Relaxed structures from a DFT study of O2 on Se's site in free-standing monolayer 1T-ZrSe2

They can include metastable forms and reference structures, such as a clean host or a free molecule. Learned potentials proposed many of the starting structures, and made any amorphous part.

A slab (O2Se71Zr36, charge -2), relaxed in rev-vdW-DF2:
109
Lattice="22.6628 0 0 -11.3314 19.6266 0 0 0 19" pbc="T T F"
Se 3.752 4.346 7.716
Se 7.553 4.338 7.722
Se 11.33 4.328 7.75
Se 5.646 7.642 7.722
Se 9.442 7.632 7.702
Se 13.242 7.641 7.741
Se 11.35 10.919 7.742
Se 5.656 1.026 7.827
Se 9.455 1.025 7.848
Se 15.106 4.356 7.799
Se 1.829 7.655 7.825
Se 3.728 10.945 7.848
Se 7.526 10.918 7.751
Se 15.163 10.935 7.829
Se 9.438 14.173 7.802
Se 1.827 0.987 7.868
Se 13.274 1.02 7.906
Se 20.701 1.047 7.858
Se -0.118 4.358 7.867
Se -1.912 7.644 7.93
Se 17.068 7.624 7.86
Se -3.742 10.922 7.932
Se -0.027 10.928 7.94
Se -5.632 14.194 7.934
Se 13.249 14.239 7.863
Se 5.633 14.255 7.907
Se -7.555 17.417 7.933
Se -3.769 17.409 7.942
Se 19.014 4.279 8.014
Se -1.878 14.18 7.974
Se 1.869 14.209 7.969
Se 0.021 17.409 7.97
Se 3.797 17.456 8.023
Se 11.326 17.595 8.017
Se 17.124 1.009 8.077
Se 7.549 17.594 8.079
Zr 5.635 3.269 9.286
Zr 9.444 3.261 9.333
Zr 3.764 6.516 9.285
Zr 7.542 6.533 9.278
Zr 11.333 6.539 9.287
Zr 5.66 9.82 9.334
Zr 9.442 9.813 9.288
Zr 13.226 9.817 9.321
Zr 3.703 0.029 9.439
Zr 1.796 3.219 9.352
Zr 13.239 3.262 9.372
Zr 17.018 3.271 9.411
Zr -0.011 6.465 9.437
Zr 15.121 6.535 9.359
Zr -5.653 9.801 9.449
Zr 7.558 13.104 9.374
Zr 11.332 13.098 9.363
Zr 9.453 16.373 9.415
Zr 7.535 0.002 9.464
Zr 11.354 0.003 9.482
Zr 18.901 6.472 9.516
Zr -1.882 9.78 9.547
Zr 1.883 9.793 9.462
Zr -7.557 13.1 9.451
Zr -3.776 13.085 9.543
Zr 3.791 13.101 9.482
Zr -5.691 16.378 9.55
Zr 13.167 16.401 9.52
Zr 15.191 0.027 9.605
Zr 0.01 13.082 9.562
Zr -1.884 16.363 9.563
Zr 1.926 16.377 9.603
Zr 5.731 16.41 9.605
Zr 22.506 0.234 9.794
Zr 20.901 3.016 9.794
Zr 19.155 0.155 9.932
O 0.23 2.313 10.223
O 20.855 1.135 10.679
Se 7.529 2.243 10.937
Se 1.941 5.412 10.95
Se 5.671 5.455 10.874
Se 9.432 5.474 10.879
Se 13.183 5.481 10.917
Se 3.818 8.668 10.937
Se 7.569 8.7 10.88
Se 11.314 8.711 10.88
Se 9.45 11.945 10.919
Se 3.771 2.245 10.951
Se 11.298 2.235 10.977
Se 16.922 5.528 11.025
Se 15.062 8.724 10.955
Se 5.696 11.936 10.978
Se 13.2 11.95 10.957
Se 11.362 15.16 11.028
Se 15.022 2.255 11.056
Se -1.834 5.424 11.115
Se -3.804 8.714 11.081
Se 0.033 8.689 11.06
Se -5.699 11.973 11.059
Se -1.892 11.983 11.124
Se 1.921 11.96 11.078
Se -7.574 15.244 11.084
Se 3.794 15.224 11.137
Se 7.576 15.152 11.059
Se -3.786 15.265 11.125
Se -0.005 15.261 11.148
Se -9.439 18.596 11.119
Se -5.677 18.58 11.062
Se -1.9 18.58 11.079
Se 1.863 18.57 11.137
Se 5.679 18.543 11.231
Se 18.57 2.453 11.294
Se 9.522 18.125 11.298
